Relaxed structures: Tl2CdGeS4

Films of Tl2CdGeS4 with (001) faces were cut to different thicknesses. Each has the bulk's composition, and bare surfaces. Indices refer to the conventional cell of the ordered crystal (I-42m). The in-plane lattice was held at the bulk's, and all atoms relaxed.

The (001) surface of Tl2CdGeS4 (I-42m), 6.5 Å film, relaxed in r2SCAN (VASP):
16
Lattice="7.8293 0 0 0 7.8293 0 0 0 19.0225" pbc="T T F"
S 6.497 1.332 6.301
S 1.332 6.497 6.301
Ge 0 0 7.347
Tl 3.915 0 7.5
Tl 0 3.915 7.5
Cd 3.915 3.915 8.587
S 1.31 1.31 8.86
S 6.519 6.519 8.86
S 5.225 2.604 10.162
S 2.604 5.225 10.162
Cd 0 0 10.436
Tl 3.915 0 11.522
Tl 0 3.915 11.522
Ge 3.915 3.915 11.676
S 2.583 2.583 12.721
S 5.246 5.246 12.721

The (001) surface of Tl2CdGeS4 (I-42m), 6.5 Å film, relaxed in PBEsol (GPAW):
16
Lattice="7.6713 0 0 0 7.6713 0 0 0 19.0225" pbc="T T F"
S 6.326 1.345 6.399
S 1.345 6.326 6.399
Ge 0 0 7.465
Tl 3.836 0 7.634
Tl 0 3.836 7.634
Cd 3.836 3.836 8.467
S 1.309 1.309 8.947
S 6.363 6.363 8.947
S 5.144 2.527 10.076
S 2.527 5.144 10.076
Cd 0 0 10.555
Tl 3.836 0 11.389
Tl 0 3.836 11.389
Ge 3.836 3.836 11.557
S 2.491 2.491 12.623
S 5.181 5.181 12.623

The (001) surface of Tl2CdGeS4 (I-42m), 9.7 Å film, relaxed in r2SCAN (VASP):
24
Lattice="7.8293 0 0 0 7.8293 0 0 0 22.2712" pbc="T T F"
S 6.548 1.282 6.553
S 1.282 6.548 6.553
Tl 3.915 0 7.641
Tl 0 3.915 7.641
Ge 0 0 7.784
Cd 3.915 3.915 8.053
S 1.26 1.26 9.235
S 6.57 6.57 9.235
S 5.176 2.654 9.766
S 2.654 5.176 9.766
Cd 0 0 11.136
Tl 3.915 0 11.136
Tl 0 3.915 11.136
Ge 3.915 3.915 11.136
S 2.654 2.654 12.505
S 5.176 5.176 12.505
S 6.57 1.26 13.036
S 1.26 6.57 13.036
Cd 3.915 3.915 14.219
Ge 0 0 14.488
Tl 3.915 0 14.63
Tl 0 3.915 14.63
S 1.282 1.282 15.718
S 6.548 6.548 15.718

The (001) surface of Tl2CdGeS4 (I-42m), 9.7 Å film, relaxed in PBEsol (GPAW):
24
Lattice="7.6713 0 0 0 7.6713 0 0 0 22.2712" pbc="T T F"
S 6.371 1.3 6.63
S 1.3 6.371 6.63
Tl 3.836 0 7.733
Tl 0 3.836 7.733
Ge 0 0 7.848
Cd 3.836 3.836 8.053
S 1.269 1.269 9.29
S 6.402 6.402 9.29
S 5.104 2.567 9.759
S 2.567 5.104 9.759
Cd 0 0 11.136
Tl 3.836 0 11.136
Tl 0 3.836 11.136
Ge 3.836 3.836 11.136
S 2.567 2.567 12.513
S 5.104 5.104 12.513
S 6.402 1.269 12.981
S 1.269 6.402 12.981
Cd 3.836 3.836 14.218
Ge 0 0 14.424
Tl 3.836 0 14.539
Tl 0 3.836 14.539
S 1.3 1.3 15.641
S 6.371 6.371 15.641

The (001) surface of Tl2CdGeS4 (I-42m), 13.0 Å film, relaxed in r2SCAN (VASP):
32
Lattice="7.8293 0 0 0 7.8293 0 0 0 25.52" pbc="T T F"
S 6.531 1.298 6.456
S 1.298 6.531 6.456
Tl 3.915 0 7.542
Tl 0 3.915 7.542
Ge 0 0 7.647
Cd 3.915 3.915 8.199
S 1.27 1.27 9.096
S 6.56 6.56 9.096
S 5.169 2.66 9.899
S 2.66 5.169 9.899
Cd 0 0 10.941
Tl 3.915 0 11.051
Tl 0 3.915 11.051
Ge 3.915 3.915 11.328
S 2.664 2.664 12.654
S 5.165 5.165 12.654
S 6.579 1.251 12.866
S 1.251 6.579 12.866
Ge 0 0 14.192
Tl 3.915 0 14.469
Tl 0 3.915 14.469
Cd 3.915 3.915 14.579
S 1.254 1.254 15.621
S 6.575 6.575 15.621
S 5.184 2.645 16.424
S 2.645 5.184 16.424
Cd 0 0 17.321
Ge 3.915 3.915 17.873
Tl 3.915 0 17.978
Tl 0 3.915 17.978
S 2.616 2.616 19.064
S 5.213 5.213 19.064

The (001) surface of Tl2CdGeS4 (I-42m), 13.0 Å film, relaxed in PBEsol (GPAW):
32
Lattice="7.6713 0 0 0 7.6713 0 0 0 25.52" pbc="T T F"
S 6.356 1.315 6.561
S 1.315 6.356 6.561
Ge 0 0 7.744
Tl 3.836 0 7.668
Tl 0 3.836 7.668
Cd 3.836 3.836 8.187
S 1.277 1.277 9.183
S 6.394 6.394 9.183
S 5.093 2.579 9.897
S 2.579 5.093 9.897
Cd 0 0 10.989
Tl 3.836 0 11.096
Tl 0 3.836 11.096
Ge 3.836 3.836 11.321
S 2.578 2.578 12.67
S 5.094 5.094 12.67
S 6.413 1.258 12.85
S 1.258 6.413 12.85
Ge 0 0 14.199
Tl 3.836 0 14.424
Tl 0 3.836 14.424
Cd 3.836 3.836 14.531
S 1.257 1.257 15.623
S 6.414 6.414 15.623
S 5.113 2.558 16.337
S 2.558 5.113 16.337
Cd 0 0 17.333
Ge 3.836 3.836 17.776
Tl 3.836 0 17.852
Tl 0 3.836 17.852
S 2.521 2.521 18.959
S 5.151 5.151 18.959

The (001) surface of Tl2CdGeS4 (I-42m), 16.2 Å film, relaxed in r2SCAN (VASP):
40
Lattice="7.8293 0 0 0 7.8293 0 0 0 28.7687" pbc="T T F"
S 6.542 1.287 6.465
S 1.287 6.542 6.465
Tl 3.915 0 7.528
Tl 0 3.915 7.528
Ge 0 0 7.686
Cd 3.915 3.915 8.105
S 1.259 1.259 9.142
S 6.571 6.571 9.142
S 5.174 2.655 9.802
S 2.655 5.174 9.802
Cd 0 0 11.036
Tl 3.915 0 10.993
Tl 0 3.915 10.993
Ge 3.915 3.915 11.214
S 2.654 2.654 12.526
S 5.175 5.175 12.526
S 6.596 1.233 12.977
S 1.233 6.596 12.977
Ge 0 0 14.384
Tl 3.915 0 14.384
Tl 0 3.915 14.384
Cd 3.915 3.915 14.384
S 1.233 1.233 15.792
S 6.596 6.596 15.792
S 5.175 2.654 16.242
S 2.654 5.175 16.242
Ge 3.915 3.915 17.555
Cd 0 0 17.733
Tl 3.915 0 17.776
Tl 0 3.915 17.776
S 2.655 2.655 18.967
S 5.174 5.174 18.967
S 6.571 1.259 19.627
S 1.259 6.571 19.627
Cd 3.915 3.915 20.664
Ge 0 0 21.083
Tl 3.915 0 21.241
Tl 0 3.915 21.241
S 1.287 1.287 22.304
S 6.542 6.542 22.304

The (001) surface of Tl2CdGeS4 (I-42m), 16.2 Å film, relaxed in PBEsol (GPAW):
40
Lattice="7.6713 0 0 0 7.6713 0 0 0 28.7687" pbc="T T F"
S 6.368 1.303 6.591
S 1.303 6.368 6.591
Tl 3.836 0 7.679
Tl 0 3.836 7.679
Ge 0 0 7.804
Cd 3.836 3.836 8.13
S 1.268 1.268 9.25
S 6.404 6.404 9.25
S 5.098 2.573 9.836
S 2.573 5.098 9.836
Cd 0 0 11.092
Tl 3.836 0 11.072
Tl 0 3.836 11.072
Ge 3.836 3.836 11.245
S 2.568 2.568 12.577
S 5.104 5.104 12.577
S 6.43 1.241 12.973
S 1.241 6.43 12.973
Ge 0 0 14.384
Tl 3.836 0 14.384
Tl 0 3.836 14.384
Cd 3.836 3.836 14.384
S 1.241 1.241 15.796
S 6.43 6.43 15.796
S 5.104 2.568 16.192
S 2.568 5.104 16.192
Ge 3.836 3.836 17.524
Cd 0 0 17.676
Tl 3.836 0 17.697
Tl 0 3.836 17.697
S 2.573 2.573 18.933
S 5.098 5.098 18.933
S 6.404 1.268 19.519
S 1.268 6.404 19.519
Cd 3.836 3.836 20.639
Ge 0 0 20.965
Tl 3.836 0 21.09
Tl 0 3.836 21.09
S 1.303 1.303 22.178
S 6.368 6.368 22.178
